Relaxed structures from a DFT study of a free-standing 2.36 nm thick (001) film of NbAs (I41md); 16 atomic layers, unlike faces with the top one Nb-terminated

They can include metastable forms, forms that only their symmetry keeps from distorting, and reference structures, such as a clean host or a free molecule. Many lattices were held, and may come from another functional.

A film (8 As and 8 Nb atoms), relaxed in PBEsol:
16
Lattice="3.4692 0 0 0 3.4692 0 0 0 36.6" pbc="T T F"
As 0 1.735 7.697
Nb 1.735 0 8.648
As 0 0 10.605
Nb 1.735 1.735 11.555
As 1.735 0 13.507
Nb 0 1.735 14.445
As 1.735 1.735 16.399
Nb 0 0 17.336
As 0 1.735 19.289
Nb 1.735 0 20.224
As 0 0 22.178
Nb 1.735 1.735 23.112
As 1.735 0 25.066
Nb 0 1.735 26.004
As 1.735 1.735 27.986
Nb 0 0 28.747

A film (8 As and 8 Nb atoms), relaxed in r2SCAN:
16
Lattice="3.4692 0 0 0 3.4692 0 0 0 36.6" pbc="T T F"
As 0 1.735 7.456
Nb 1.735 0 8.458
As 0 0 10.438
Nb 1.735 1.735 11.428
As 1.735 0 13.403
Nb 0 1.735 14.379
As 1.735 1.735 16.356
Nb 0 0 17.328
As 0 1.735 19.305
Nb 1.735 0 20.276
As 0 0 22.253
Nb 1.735 1.735 23.225
As 1.735 0 25.198
Nb 0 1.735 26.173
As 1.735 1.735 28.175
Nb 0 0 28.949

A film (8 As and 8 Nb atoms, net moment 1.6 μB), relaxed in r2SCAN:
16
Lattice="3.4692 0 0 0 3.4692 0 0 0 36.6" pbc="T T F"
As 0 1.735 7.457
Nb 1.735 0 8.458
As 0 0 10.438
Nb 1.735 1.735 11.427
As 1.735 0 13.403
Nb 0 1.735 14.378
As 1.735 1.735 16.356
Nb 0 0 17.328
As 0 1.735 19.305
Nb 1.735 0 20.275
As 0 0 22.252
Nb 1.735 1.735 23.221
As 1.735 0 25.196
Nb 0 1.735 26.175
As 1.735 1.735 28.185
Nb 0 0 28.947
